Relaxed crystal structures

ZnCl2 (P42/nmc), relaxed in r2SCAN+rVV10:
{"group": "P4_2/nmc", "origin": 2, "cell": {"a": 3.661, "c": 10.553}, "sites": [["Zn", "2a", 0.75, 0.25, 0.75], ["Cl", "4d", 0.25, 0.25, 0.1222]]}

Zn(OH)Cl (Pbca), relaxed in r2SCAN+rVV10:
{"group": "Pbca", "cell": {"a": 6.533, "b": 5.814, "c": 11.214}, "sites": [["Zn", "8c", 0.1288, 0.2238, -0.0006], ["O", "8c", 0.3644, 0.3972, 0.0728], ["H", "8c", 0.3621, 0.3942, 0.1596], ["Cl", "8c", 0.8935, 0.425, 0.1419]]}

ZnBr2 (R-3m), relaxed in r2SCAN+rVV10:
{"group": "R-3m", "cell": {"a": 3.729, "c": 18.652}, "sites": [["Zn", "3a", 0, 0, 0], ["Br", "6c", 0, 0, 0.2543]]}

Zn(OH)F (Pnma), relaxed in r2SCAN+rVV10:
{"group": "Pnma", "cell": {"a": 10.016, "b": 3.097, "c": 4.718}, "sites": [["Zn", "4c", 0.1443, 0.25, 0.0498], ["O", "4c", 0.3107, 0.25, 0.8124], ["H", "4c", 0.3783, 0.25, 0.962], ["F", "4c", 0.4456, 0.25, 0.3]]}

Zn(OH)F (Pnma), relaxed in r2SCAN:
{"group": "Pnma", "cell": {"a": 10.049, "b": 3.112, "c": 4.746}, "sites": [["Zn", "4c", 0.1442, 0.25, 0.0514], ["O", "4c", 0.3103, 0.25, 0.813], ["H", "4c", 0.3776, 0.25, 0.9615], ["F", "4c", 0.4451, 0.25, 0.3028]]}

Zn2(OH)3Cl (Pnma), relaxed in r2SCAN+rVV10:
{"group": "Pnma", "cell": {"a": 6.199, "b": 6.852, "c": 9.136}, "sites": [["Zn", "4a", 0, 0, 0], ["Zn", "4c", 0.2049, 0.25, 0.2447], ["Cl", "4c", 0.3162, 0.75, 0.039], ["O", "4c", 0.1796, 0.25, 0.0167], ["O", "8d", 0.4502, 0.0555, 0.2835], ["H", "4c", 0.3197, 0.25, 0.9701], ["H", "8d", 0.4353, 0.9437, 0.2195]]}
